Relaxed surfaces of SrBNNi (P4/nmm)

Miller indices refer to the conventional cell with roughly a = 3.7 Å, c = 8.0 Å. A slab's termination, or an adsorbate's site, needn't be the most stable one. Unless it was free, the lattice is the bulk crystal's, which may come from another functional.

A (001) slab (4 B, 4 N, 4 Ni and 4 Sr atoms), relaxed in r2SCAN:
16
Lattice="3.6987 0 0 0 3.6987 0 0 0 28.1805" pbc="T T F"
Sr 0.925 0.925 7.672
N 2.774 2.774 7.822
B 2.774 2.774 9.207
Ni 2.774 0.925 10.25
Ni 0.925 2.774 10.25
B 0.925 0.925 11.321
N 0.925 0.925 12.708
Sr 2.774 2.774 12.793
Sr 0.925 0.925 15.387
N 2.774 2.774 15.472
B 2.774 2.774 16.859
Ni 2.774 0.925 17.93
Ni 0.925 2.774 17.93
B 0.925 0.925 18.974
N 0.925 0.925 20.358
Sr 2.774 2.774 20.509

A (001) slab with B2Ni2Sr2 beyond the crystal's formula (8 B, 6 N, 8 Ni and 8 Sr atoms), relaxed in r2SCAN:
30
Lattice="3.6987 0 0 0 7.3973 0 0 0 28.1805" pbc="T T F"
Sr 0.925 2.711 7.666
Sr 0.925 6.535 7.665
N 2.774 0.924 7.817
B 2.774 0.924 9.221
B 2.774 4.624 9.439
Ni 2.774 2.792 10.214
Ni 0.925 4.624 10.158
Ni 2.774 6.454 10.216
Ni 0.925 0.924 10.254
B 0.925 2.794 11.319
B 0.925 6.451 11.324
N 0.925 2.769 12.705
N 0.925 6.477 12.71
Sr 2.774 0.922 12.791
Sr 2.774 4.625 12.807
Sr 0.925 2.773 15.374
Sr 0.925 6.475 15.39
N 2.774 0.921 15.47
N 2.774 4.629 15.475
B 2.774 0.946 16.857
B 2.774 4.603 16.862
Ni 2.774 6.474 17.926
Ni 0.925 0.944 17.965
Ni 2.774 2.774 18.022
Ni 0.925 4.605 17.966
B 0.925 2.774 18.742
B 0.925 6.473 18.96
N 0.925 6.473 20.364
Sr 2.774 0.862 20.515
Sr 2.774 4.686 20.515

A (001) slab with B2Ni2Sr2 beyond the crystal's formula (4 B, 2 N, 4 Ni and 4 Sr atoms), relaxed in r2SCAN:
14
Lattice="3.6987 0 0 0 3.6987 0 0 0 28.1805" pbc="T T F"
Sr 0.925 0.925 7.734
B 2.774 2.774 9.383
Ni 2.774 0.925 10.181
Ni 0.925 2.774 10.181
B 0.925 0.925 11.323
N 0.925 0.925 12.706
Sr 2.774 2.774 12.797
Sr 0.925 0.925 15.384
N 2.774 2.774 15.475
B 2.774 2.774 16.858
Ni 2.774 0.925 18
Ni 0.925 2.774 18
B 0.925 0.925 18.798
Sr 2.774 2.774 20.447
